Relaxed structures from a DFT study of the reaction Si2H6* + I* → SiH3SiH2* + HI* on Si-terminated TaSi2(10-12) precovered with 6.5 I per nm²

They can include metastable forms and reference structures, such as a clean host or a free molecule. Learned potentials proposed many of the starting structures, and made any amorphous part.

A slab (I10Si60Ta27), relaxed in rev-vdW-DF2 with the first 45 atoms held:
97
Lattice="14.3049 0 0 -4.6427 10.6756 0 0 0 27.5" pbc="T T F"
Si 10.787 1.638 6
Si 6.519 2.264 6.038
Si -0.298 5.197 6
Si 9.74 5.822 6.038
Si 2.923 8.755 6
Si -1.344 9.381 6.038
Si 13.721 0.529 6.488
Si 2.636 4.087 6.488
Si 5.857 7.646 6.488
Ta 8.317 0.564 6.88
Si 4.068 1.101 6.86
Ta 11.538 4.123 6.88
Si 7.289 4.66 6.86
Ta 0.454 7.681 6.88
Si 10.509 8.218 6.86
Ta 0.257 3.004 7.31
Ta 3.478 6.563 7.31
Ta 6.698 10.121 7.31
Ta 1.67 0.107 7.74
Ta 4.891 3.665 7.74
Ta 8.112 7.224 7.74
Si 9.069 3.049 7.759
Si -2.015 6.607 7.759
Si 1.205 10.166 7.759
Si 12.182 1.921 8.132
Si 1.098 5.48 8.132
Si 4.319 9.038 8.132
Si 6.761 2.045 8.581
Si 2.493 2.671 8.62
Si 9.981 5.604 8.581
Si 5.714 6.229 8.62
Si -1.103 9.162 8.581
Si 8.935 9.788 8.62
Si 9.695 0.936 9.069
Si -1.389 4.494 9.069
Si 1.831 8.053 9.069
Si 0.042 1.508 9.442
Si 3.263 5.067 9.442
Si 6.483 8.625 9.442
Ta 4.291 0.971 9.461
Ta 7.512 4.53 9.461
Ta 10.733 8.088 9.461
Ta 10.536 3.411 9.891
Ta -0.548 6.97 9.891
Ta 2.672 10.528 9.891
Ta 11.953 0.53 10.311
Si 5.053 3.43 10.321
Ta 0.874 4.088 10.333
Si 8.287 7.028 10.314
Ta 4.093 7.648 10.295
Si -2.802 10.582 10.349
Si 8.168 2.309 10.691
Si 11.358 5.885 10.652
Si 0.326 9.432 10.72
Si 1.725 6.705 11.122
Si 4.908 10.218 11.146
Si 5.921 6.018 11.216
Si 2.648 2.442 11.294
Si 12.782 3.078 11.257
Si 9.139 9.584 11.252
Si 8.87 4.953 11.696
Si 5.703 1.333 11.78
Si -2.159 8.452 11.782
Ta 3.548 5.023 11.946
Ta 0.252 1.381 11.977
Si -0.854 5.455 12.031
Ta 6.71 8.57 11.963
Si 10.321 1.89 12.108
Si 2.554 9.03 12.133
Ta 3.413 0.19 12.429
Ta 6.586 3.811 12.373
Ta 9.769 7.372 12.428
Ta 11.084 4.427 12.767
Ta 7.974 0.899 12.874
Si 4.407 7.541 12.896
Ta 0.15 7.901 12.855
Si 12.141 0.43 12.978
Si 1.232 4.916 12.954
Si 4.247 2.834 13.088
Si 7.426 6.396 13.111
Si -3.615 9.937 13.153
Si 8.921 3.274 13.608
Si -2.29 6.652 13.554
Si 5.216 9.886 13.734
Si 1.157 10.177 13.763
Si 2.389 6.781 13.971
Si 12.119 2.551 14.174
I 0.548 2.859 14.498
I 6.544 5.092 15.109
I 9.591 8.698 15.128
I 3.735 1.413 15.177
I -0.956 7.448 15.539
I 8.239 1.747 15.648
I 5.7 9.077 16.106
I 2.771 5.789 16.272
I 1.702 9.601 16.303
I 11.984 2.086 16.68
